Relaxed structures: amorphous Zn55Ga38In7 oxide

A learned potential made each cell by melting and quenching, and DFT then relaxed it at 0 K.

A cell of the glass, with its volume free (Ga17In3O55Zn25), relaxed in r2SCAN+rVV10:
100
Lattice="10.6268 0 0 0 10.6268 0 0 0 10.6268" pbc="T T T"
O 1.077 2.847 0.155
O 8.949 2.968 0.165
Zn 9.347 7.838 0.172
Ga 6.092 7.354 0.343
O 5.583 2.546 0.37
O 7.568 0.776 0.689
Zn 1.406 9.605 0.723
O 2.74 0.575 0.836
O 6.201 5.59 0.906
O 9.169 6.086 0.965
Zn 9.172 10.41 1.235
O 10.383 8.837 1.479
Ga 1.709 1.858 1.605
Zn 0.367 5.693 1.59
Zn 4.349 10.081 1.747
O 5.172 8.049 1.825
Ga 6.45 1.858 1.909
O 10.612 1.202 1.985
Ga 9.452 2.648 2.017
O 2.166 5.804 2.037
Zn 3.474 7.15 2.105
O 2.663 8.889 2.135
O 9.977 4.254 2.714
Ga 5.908 5.22 2.675
O 2.577 2.901 2.844
Zn 8.657 5.953 2.842
O 5.669 0.511 2.896
O 6.381 3.486 3.013
O 7.95 9.366 3.131
O 8.162 1.833 3.168
Zn 9.686 8.536 3.271
Ga 2.658 4.664 3.358
Zn 6.322 8.268 3.503
O 4.309 5.536 3.604
O 6.98 6.384 3.629
O 10.208 6.768 3.841
Ga 2.183 9.41 3.814
O 2.992 0.37 3.985
Ga 7.546 0.248 4.093
O 0.39 9.578 4.286
Zn 2.243 2.064 4.586
Ga 7.364 3.089 4.635
Zn 10.338 4.891 4.635
Zn 4.757 0.591 4.779
O 1.677 4.476 4.897
O 5.367 9.272 4.913
O 2.578 8.022 5.023
O 6.605 1.403 5.378
O 8.951 3.74 5.419
Zn 5.057 5.591 5.42
Zn 0.62 7.746 5.464
O 8.703 0.097 5.61
Ga 10.532 0.069 5.715
O 6.293 4.122 5.806
O 0.834 1.646 5.887
Ga 4.085 8.51 6.021
O 3.657 1.95 6.094
O 0.249 6.072 6.402
Ga 1.95 5.157 6.655
O 5.104 7.09 6.691
O 3.792 4.784 6.782
Zn 9.999 3.127 6.942
O 0.197 9.274 6.922
O 7.949 6.831 6.999
Ga 7.663 0.823 7.08
Zn 7.385 4.942 7.231
In 5.066 3.051 7.269
Ga 2.255 1.983 7.362
O 3.611 9.567 7.441
O 1.272 3.654 7.671
Ga 9.564 6.354 7.655
Zn 6.638 8.026 7.683
O 9.229 1.614 7.884
O 2.436 6.589 7.887
Zn 1.762 9.682 8.005
O 7.498 9.781 8.064
O 6.509 1.816 8.187
O 9.113 4.636 8.265
Ga 4.374 6.041 8.26
Zn 9.448 9.416 8.355
O 5.881 4.736 8.478
O 1.484 0.857 8.559
O 3.57 2.586 8.797
O 10.14 7.567 8.95
O 5.313 7.504 9.245
Ga 1.342 7.063 9.293
Zn 4.048 9.015 9.262
In 10.441 1.6 9.613
In 2.212 4.083 9.629
O 2.12 8.653 9.777
Zn 7.341 2.223 9.866
O 3.735 5.377 9.97
Zn 6.866 10.096 9.992
O 9.956 10.29 10.006
Zn 4.096 1.33 10.149
Zn 9.397 4.777 10.176
O 0.764 5.538 10.153
Zn 5.352 4.33 10.331
O 4.974 10.246 10.397
O 7.541 8.387 10.618

A cell of the glass, with its volume free (Ga17In3O54Zn24), relaxed in r2SCAN+rVV10:
98
Lattice="10.6029 0 0 0 10.6029 0 0 0 10.6029" pbc="T T T"
O 10.111 8.484 0.061
Zn 2.113 0.92 0.328
O 0.449 1.911 0.32
O 5.833 4.581 0.288
O 2.064 9.578 0.252
Zn 6.203 6.652 0.353
O 8.346 0.461 0.537
In 0.766 5.69 0.477
Zn 8.92 3.817 0.691
In 3.858 3.918 0.656
O 4.322 7.095 0.95
O 7.265 8.206 0.923
O 5.337 0.004 1.385
Zn 9.85 1.156 1.649
O 2.149 4.538 1.614
O 9.524 5.346 1.602
Zn 0.748 8.871 1.723
Zn 6.949 1.173 1.8
O 1.358 7.105 1.896
Ga 6.389 4.142 2.065
O 7.726 2.908 2.171
O 2.453 1.125 2.328
Ga 3.12 7.197 2.336
Zn 6.464 9.105 2.364
O 4.798 3.382 2.531
Zn 1.819 2.999 2.627
O 6.676 5.924 2.575
Ga 3.87 10.578 2.567
O 10.444 10.182 2.709
Ga 8.512 6.128 2.946
O 3.053 8.977 3.041
O 0.04 2.34 3.069
O 7.525 10.574 3.28
Zn 1.08 0.648 3.753
O 9.155 7.568 3.893
Zn 9.062 9.519 3.937
O 3.508 6.426 4.032
O 5.772 8.449 4.005
O 4.596 0.597 4.139
Zn 5.606 6.573 4.203
Zn 4.443 2.56 4.26
O 2.63 3.276 4.529
In 10.048 3.682 4.464
O 8.439 4.994 4.46
O 0.656 5.457 4.49
Zn 7.339 1.166 4.735
Ga 2.427 5.11 4.852
Zn 2.81 8.257 4.903
Ga 5.261 9.793 5.145
Ga 10.302 6.884 5.232
O 8.513 2.486 5.39
O 1.013 8.136 5.404
O 5.97 2.656 5.501
O 1.105 0.795 5.616
Ga 7.302 4.035 5.647
O 5.867 5.338 5.613
O 9.237 10.147 5.808
O 6.437 0.113 6.246
O 3.954 9.064 6.246
Zn 1.926 2.441 6.299
Zn 9.872 1.486 6.442
O 0.195 3.461 6.418
Zn 0.439 9.672 6.383
O 2.94 5.045 6.634
O 6.897 7.873 6.924
O 9.634 6.57 6.973
Zn 7.887 9.528 7.023
Ga 5.701 1.695 7.122
Ga 4.77 5.17 7.065
O 3.867 1.492 7.221
O 7.852 4.554 7.386
Zn 9.96 4.693 7.624
Ga 7.854 6.496 7.616
Zn 3.1 10.314 7.643
Zn 5.185 8.245 7.728
O 1.332 9.671 8.047
O 5.299 3.645 8.076
O 9.575 1.628 8.327
O 1.728 2.139 8.271
O 4.516 6.542 8.262
Zn 2.608 5.939 8.391
Ga 3.439 2.741 8.661
O 6.308 1.242 8.806
O 8.184 9.848 8.867
O 4.352 9.459 9.032
Ga 0.262 2.606 9.234
Ga 6.799 4.254 9.175
Ga 8.101 1.167 9.33
O 7.303 6.096 9.355
O 2.945 4.353 9.451
O 10.462 4.438 9.539
Ga 0.917 8.777 9.537
O 1.718 7.069 9.612
O 7.932 3.016 9.934
Zn 5.075 0.365 10.04
Zn 3.497 8.223 10.248
O 3.77 1.878 10.328
Ga 8.434 9.197 10.543

A cell of the glass, with its volume free (Ga17In3O55Zn25), relaxed in r2SCAN+rVV10:
100
Lattice="10.7096 0 0 0 10.7096 0 0 0 10.7096" pbc="T T T"
O 2.488 1.977 0.01
O 6.83 6.915 0.006
Ga 1.595 6.07 0.315
O 9.245 8.679 0.309
O 10.201 2.733 0.35
O 2.948 7.326 0.534
Ga 5.453 10.705 0.495
O 0.467 10.553 1.144
Zn 5.41 2.799 1.236
Ga 2.426 3.48 1.223
Zn 2.352 0.432 1.252
O 7.295 3.266 1.282
O 8.559 0.532 1.416
O 9.154 5.695 1.557
Ga 6.743 7.648 1.637
O 5.692 9.157 1.586
Ga 10.448 1.418 1.693
Zn 10.179 4.109 1.848
O 1.267 4.952 1.829
O 4.082 3.943 1.958
O 5.636 0.999 2.13
Ga 2.662 8.276 2.113
O 0.89 7.683 2.245
In 10.019 9.033 2.243
O 1.593 2.157 2.395
Zn 4.528 5.612 2.603
O 2.955 9.984 2.644
Zn 7.138 10.213 2.625
Ga 7.766 2.207 2.736
Zn 7.933 5.123 2.947
O 7.967 8.418 2.872
O 9.665 2.473 3.019
O 6.323 6.329 2.963
O 3.804 7.291 3.172
Zn 0.511 6.133 3.331
Zn 4.464 0.031 3.559
O 7.176 3.576 3.916
O 7.851 0.753 3.971
O 9.66 5.352 4.13
O 10.297 9.843 4.123
Zn 2.065 2.084 4.24
Zn 9.844 1.117 4.604
In 6.529 7.767 4.575
O 5.82 9.76 4.671
O 3.774 1.365 4.815
O 1.82 6.285 4.786
Ga 3.259 7.42 4.923
Ga 6.94 0.298 5.496
O 0.924 0.864 5.502
Ga 0.844 9.704 5.456
Ga 7.576 3.22 5.664
O 1.947 3.412 5.713
O 4.894 7.001 5.679
O 8.298 7.541 5.661
O 2.571 8.987 5.658
Ga 9.174 5.888 5.774
O 8.982 2.105 6.039
Ga 1.601 5.107 6.149
O 6.248 1.926 6.208
Ga 4.385 1.741 6.456
O 7.792 4.862 6.478
O 10.679 5.813 6.923
Zn 1.304 2.091 6.963
O 10.581 8.978 6.976
O 7.668 10.198 6.985
Ga 8.737 8.678 7.066
Zn 3.582 9.386 7.321
O 2.653 5.866 7.516
Zn 4.62 6.474 7.498
O 4.62 0.29 7.703
Zn 9.202 1.781 7.891
O 3.935 2.756 7.967
Zn 1.059 7.227 7.997
O 0.086 2.981 8.203
Zn 7.292 5.612 8.219
Zn 6.547 0.509 8.348
O 1.896 0.865 8.383
O 8.136 7.537 8.422
O 4.8 8.164 8.437
O 5.452 5.021 8.511
Zn 10.387 4.757 8.637
O 2.067 8.742 8.556
Zn 0.661 10.044 8.604
Zn 3.377 4.462 8.713
O 7.531 2.201 8.824
Zn 5.844 3.158 8.837
O 9.789 0.317 9.136
Ga 3.57 1.2 9.277
Zn 6.491 8.253 9.342
O 8.617 4.849 9.41
Zn 0.773 2.022 9.744
O 0.304 6.387 9.714
Zn 3.493 8.5 9.871
O 6.87 10.142 9.959
O 5.206 1.8 10.201
O 2.434 4.569 10.311
Zn 8.339 3.169 10.388
In 8.963 6.688 10.448
O 3.763 10.339 10.468
Ga 8.71 10.358 10.482

A cell of the glass, with its volume free (Ga17In3O54Zn24), relaxed in r2SCAN+rVV10:
98
Lattice="10.7232 0 0 0 10.7232 0 0 0 10.7232" pbc="T T T"
O 7.542 2.128 0.092
O 3.277 8.915 0.204
O 9.773 4.019 0.43
Ga 7.577 8.297 0.376
Ga 3.68 1.128 0.46
O 4.381 2.834 0.637
O 8.097 10.089 0.893
Zn 0.784 4.797 1.012
O 8.928 7.184 1.043
O 5.18 0.162 1.241
Ga 6.988 0.808 1.235
Ga 5.579 6.057 1.44
O 0.512 8.841 1.46
Zn 4.691 8.818 1.512
O 6.667 4.548 1.718
O 6.244 7.735 1.718
O 2.485 0.692 1.816
O 1.797 3.494 1.933
Zn 8.661 4.531 2.002
Ga 3.592 3.752 2.055
Zn 9.617 10.254 2.23
Ga 1.932 9.678 2.327
O 9.817 1.393 2.54
O 4.147 5.457 2.451
Ga 10.14 7.503 2.472
O 10.344 5.521 2.566
O 3.334 8.675 2.918
O 6.884 1.315 3.038
In 1.046 1.818 2.96
Zn 4.89 0.822 3.175
Zn 6.284 3.314 3.22
O 9.2 8.845 3.425
O 4.421 2.745 3.459
O 8.104 3.735 3.756
O 1.178 10.443 3.911
Zn 8.615 1.825 3.985
O 0.657 7.32 3.955
Ga 0.582 5.501 4.225
Zn 3.926 5.845 4.327
O 2.248 4.928 4.571
Ga 3.784 8.821 4.688
O 4.519 10.529 4.734
O 1.574 2.294 4.914
O 4.778 7.378 4.981
Zn 0.616 8.851 5.006
O 7.88 6.555 5.099
Zn 8.507 8.375 5.12
Zn 3.436 3.054 5.169
Ga 8.478 4.86 5.19
O 10.272 4.574 5.442
In 2.244 0.496 5.806
O 9.281 1.641 5.801
Zn 6.129 10.56 5.789
O 4.323 4.621 5.916
O 2.421 9.132 5.942
Zn 6.277 7.174 6.101
O 7.048 9.022 6.312
O 6.405 1.581 6.42
O 9.972 9.074 6.392
Zn 0.309 2.953 6.451
O 7.556 4.021 6.554
Zn 2.531 5.025 6.6
O 3.581 1.765 6.681
Ga 9.81 0.143 6.844
Zn 5.683 4.384 7.15
Ga 7.992 2.196 7.186
O 0.741 0.828 7.277
O 1.572 6.546 7.263
O 6.229 6.193 7.723
Zn 2.29 8.223 7.68
Ga 5.005 1.534 7.772
O 1.353 3.912 7.796
O 8.453 0.405 8.077
Zn 8.154 5.042 8.139
Zn 10.073 8.084 8.183
O 4.061 8.056 8.344
Zn 7.134 9.508 8.269
O 9.056 3.107 8.428
O 9.749 6.168 8.434
Ga 0.763 5.481 8.543
O 5.477 10.611 8.45
O 5.565 3.081 8.566
O 0.958 9.039 8.944
Zn 1.254 0.374 9.146
Ga 5.331 6.898 9.153
O 8.618 8.688 9.373
Ga 4.271 9.559 9.434
O 3.174 0.539 9.527
O 7.488 5.289 9.919
O 6.082 8.48 9.893
Zn 9.258 10.406 9.89
Ga 9.316 2.527 10.155
O 10.48 1.063 10.263
O 1.042 6.1 10.332
In 6.134 3.791 10.414
Zn 9.267 5.903 10.383
O 4.857 5.703 10.47
Zn 1.538 8.024 10.56

A cell of the glass, with its volume free (Ga17In3O55Zn25), relaxed in r2SCAN+rVV10:
100
Lattice="10.6407 0 0 0 10.6407 0 0 0 10.6407" pbc="T T T"
O 7.948 6.438 0.066
Zn 2.498 1.856 0.325
Zn 4.002 9.282 0.44
In 8.33 4.375 0.547
O 10.366 8.318 0.501
O 5.527 0.154 0.624
Zn 4.33 4.597 0.81
Zn 9.015 9.616 0.852
O 8.643 0.819 1.05
O 10.47 4.852 1.018
Ga 6.407 7.098 1.003
O 4.128 2.635 1.103
Zn 2.467 7 1.434
O 2.592 5.117 1.455
Zn 9.992 6.687 1.48
O 1.201 2.378 1.644
O 5.683 5.601 1.743
Ga 1.198 4.154 2.121
O 3.7 8.356 2.094
O 7.866 3.306 2.315
O 6.669 8.396 2.315
Zn 6.044 10.245 2.469
Ga 8.482 1.61 2.68
O 8.495 6.107 2.699
O 1.469 10.099 2.69
O 0.948 7.156 2.823
O 9.181 9.152 2.871
Zn 4.012 2.177 2.959
Zn 6.835 4.788 3.121
Zn 0.938 1.258 3.162
Ga 0.303 8.815 3.299
Ga 3.154 9.583 3.282
O 4.414 0.279 3.417
Ga 8.029 7.725 3.352
O 7.285 0.532 3.689
O 9.832 1.288 3.943
O 5.239 3.28 4.01
O 1.2 4.32 3.976
O 2.452 1.853 4.374
Zn 1.626 6.187 4.382
Zn 6.394 1.892 4.731
O 3.577 6.31 4.722
Zn 8.8 10.108 4.851
O 6.614 5.459 5.033
O 10.592 8.965 5.127
O 2.873 9.277 5.139
O 8.223 7.87 5.168
Ga 1.765 3.245 5.371
In 4.663 4.677 5.437
Zn 3.532 0.67 5.486
Zn 9.609 1.919 5.799
O 7.869 2.673 5.81
Ga 3.787 7.79 5.777
O 5.521 8.456 5.853
O 0.745 6.447 6.064
Ga 9.824 7.415 6.109
O 5.33 1.015 6.187
Ga 7.672 4.421 6.226
Zn 6.851 7.061 6.244
Zn 1.214 9.716 6.442
O 0.388 3.051 6.586
O 3.115 3.809 6.556
Ga 6.041 10.011 6.654
O 7.823 10.287 6.657
O 10.291 0.385 6.797
O 8.933 5.562 6.823
Zn 0.106 4.92 7.133
O 2.447 0.583 7.181
O 6.045 4.032 7.215
O 3.643 7.072 7.473
Zn 6.145 2.123 7.706
O 9.365 8.138 7.744
Zn 0.76 1.518 8.041
O 1.367 8.624 8.026
Ga 9.16 9.992 8.004
O 6.526 6.612 8.156
O 5.112 9.885 8.356
Ga 3.085 3.748 8.461
Ga 2.092 6.987 8.512
Ga 3.639 0.491 8.561
O 1.416 5.261 8.598
Zn 4.919 7.701 8.702
O 4.369 2.182 8.79
Ga 5.932 4.95 8.852
Zn 8.245 7.353 9.07
O 7.042 1.222 9.162
O 10.317 0.256 9.34
O 1.752 2.716 9.309
O 4.143 4.982 9.383
O 9.343 3.415 9.58
O 8.064 9.335 9.607
Ga 6.444 10.133 9.806
Zn 8.886 1.606 9.936
Zn 0.46 4.123 9.922
In 1.056 9.338 9.956
O 2.786 0.007 10.185
O 6.522 3.872 10.206
O 2.549 7.733 10.224
O 5.56 8.215 10.396
Zn 5.632 2.117 10.555

A cell of the glass, with its volume free (Ga17In3O54Zn24), relaxed in r2SCAN+rVV10:
98
Lattice="10.5561 0 0 0 10.5561 0 0 0 10.5561" pbc="T T T"
Ga 0.849 1.692 0.008
O 8.097 6.634 0.009
O 5.632 5.085 0.326
O 0.22 6.314 0.414
Ga 6.906 7.811 0.734
Zn 1.127 8.144 0.839
Ga 4.024 8.573 0.822
Ga 5.358 0.84 0.929
O 4.411 2.423 0.863
O 7.947 9.303 1.02
O 9.131 3.771 1.182
Zn 9.144 5.711 1.418
O 7.068 1.447 1.45
O 1.093 1.684 1.823
O 1.83 4.367 1.752
Zn 2.846 2.669 1.94
O 4.769 9.997 1.937
O 3.114 7.507 1.993
Ga 5.602 5.399 2.112
Ga 7.909 2.882 2.282
O 6.192 7.12 2.286
Zn 7.602 10.467 2.492
Zn 0.264 3.557 2.643
O 0.765 8.882 2.625
Zn 2.626 5.803 2.793
O 6.566 3.992 2.932
Zn 0.502 0.178 2.997
O 8.859 6.345 3.189
O 4.312 5.01 3.411
O 9.191 0.439 3.49
O 3.72 2.013 3.511
O 9.157 3.245 3.629
Zn 10.357 7.485 3.648
Zn 2.523 8.496 3.587
Ga 5.167 3.091 3.886
Zn 7.298 7.516 3.861
Zn 5.048 10.424 3.96
O 6.906 9.427 4.052
O 6.26 1.546 4.241
O 1.561 6.748 4.17
O 1.088 3.663 4.594
Zn 8.47 5.019 4.671
O 1.031 0.785 4.811
O 3.532 9.521 4.812
Zn 2.396 2.244 4.853
Ga 8.501 9.971 4.899
O 9.283 8.338 5.105
In 10.014 2.179 5.207
Zn 4.963 5.588 5.292
O 6.812 6.278 5.302
O 5.01 3.658 5.676
Ga 7.049 2.032 5.847
In 1.461 5.462 5.803
O 8.128 3.513 6.003
O 9.916 5.775 5.962
O 8.495 0.794 6.109
Zn 1.922 10.356 6.242
O 3.549 6.476 6.294
Zn 4.067 8.413 6.369
O 2.809 1.81 6.729
Ga 9.936 7.757 6.763
Ga 6.848 7.029 7.036
O 5.884 8.597 6.99
O 5.893 1.458 7.148
Ga 4.45 2.588 7.087
Zn 9.425 4.323 7.228
O 0.178 9.571 7.154
O 10.416 2.405 7.332
O 2.089 4.423 7.443
O 2.94 9.408 7.616
Zn 9.636 0.493 7.761
O 8.447 7.475 7.874
Ga 1.604 2.733 8.029
O 5.903 5.804 8.043
O 0.572 6.994 8.033
In 3.783 5.592 8.238
Zn 1.399 8.685 8.641
O 4.23 3.496 8.669
Zn 6.085 9.331 8.723
Zn 6.85 1.363 8.829
O 7.898 10.3 8.75
O 9.077 4.944 8.953
Zn 3.392 10.547 9.128
O 1.975 1.266 9.203
Zn 7.135 5.257 9.417
Ga 9.677 6.815 9.355
O 7.038 3.084 9.595
O 5.237 0.393 9.669
O 0.807 3.454 9.814
Zn 9.111 3.202 9.892
O 2.9 6.021 9.991
O 10.284 8.695 9.969
O 9.7 1.16 10.06
Ga 5.272 3.444 10.168
O 5.454 8.194 10.237
Ga 8.988 9.965 10.216
O 2.558 9.195 10.407
Ga 1.51 5.028 10.536
